Relaxed structures: Pm-3m HfRu(110) on P42/mnm ZnF2(100)

1 cell of HfRu(110) on 1 of ZnF2(100), with [001] along [001]; the film is strained by +2.9% and −2.7% in the plane and −0.4% along its normal. The learned potential PET-MAD placed the film on the substrate, for up to three pairs of terminations. DFT then relaxed up to 6 Å on each side of the interface, with the rest of the substrate held and the rest of the film rigid, and the same atoms of each slab alone.

The interface (16 F, 6 Hf, 6 Ru and 8 Zn atoms), relaxed in r2SCAN+rVV10:
36
Lattice="3.132 0 0 0 4.683 0 0 0 44.8" pbc="T T F"
F 3.129 1.725 6.91
Zn 1.564 2.306 7.884
F 3.131 3.37 8.76
F 1.568 0.973 9.374
Zn 0.001 0.006 10.259
F 1.568 3.748 11.162
F 0 1.41 11.697
Zn 1.566 2.341 12.603
F 0 3.265 13.527
F 1.566 0.924 14.021
Zn 0 0 14.945
F 1.566 3.76 15.868
F 0 1.418 16.363
Zn 1.566 2.341 17.286
F 0 3.265 18.21
F 1.566 0.924 18.704
Zn 0 0 19.628
F 1.566 3.807 20.592
F 3.132 1.504 20.957
Zn 1.566 2.332 21.95
F 3.131 3.151 23.003
F 1.565 0.728 23.15
Zn 3.131 0.015 24.301
F 1.565 2.609 25.149
Hf 3.131 1.822 26.485
Ru 1.565 4.316 26.544
Ru 1.565 1.827 28.738
Hf 3.131 4.157 28.758
Hf 3.131 1.798 31.046
Ru 1.565 4.138 31.023
Ru 1.565 1.786 33.289
Hf 3.131 4.127 33.289
Hf 0.004 1.783 35.608
Ru 1.565 4.125 35.571
Ru 1.57 1.776 37.669
Hf 0.004 4.125 37.868

The strained slab of Pm-3m HfRu(110) alone (6 Hf and 6 Ru atoms), relaxed in r2SCAN+rVV10:
12
Lattice="3.132 0 0 0 4.683 0 0 0 25.6" pbc="T T F"
Hf 3.13 1.837 7.137
Ru 1.564 4.179 7.293
Ru 1.564 1.837 9.411
Hf 3.13 4.178 9.387
Hf 3.13 1.837 11.67
Ru 1.564 4.178 11.688
Ru 1.564 1.837 13.93
Hf 3.13 4.179 13.93
Hf 0.002 1.835 16.249
Ru 1.564 4.176 16.213
Ru 1.569 1.828 18.311
Hf 0.003 4.176 18.51
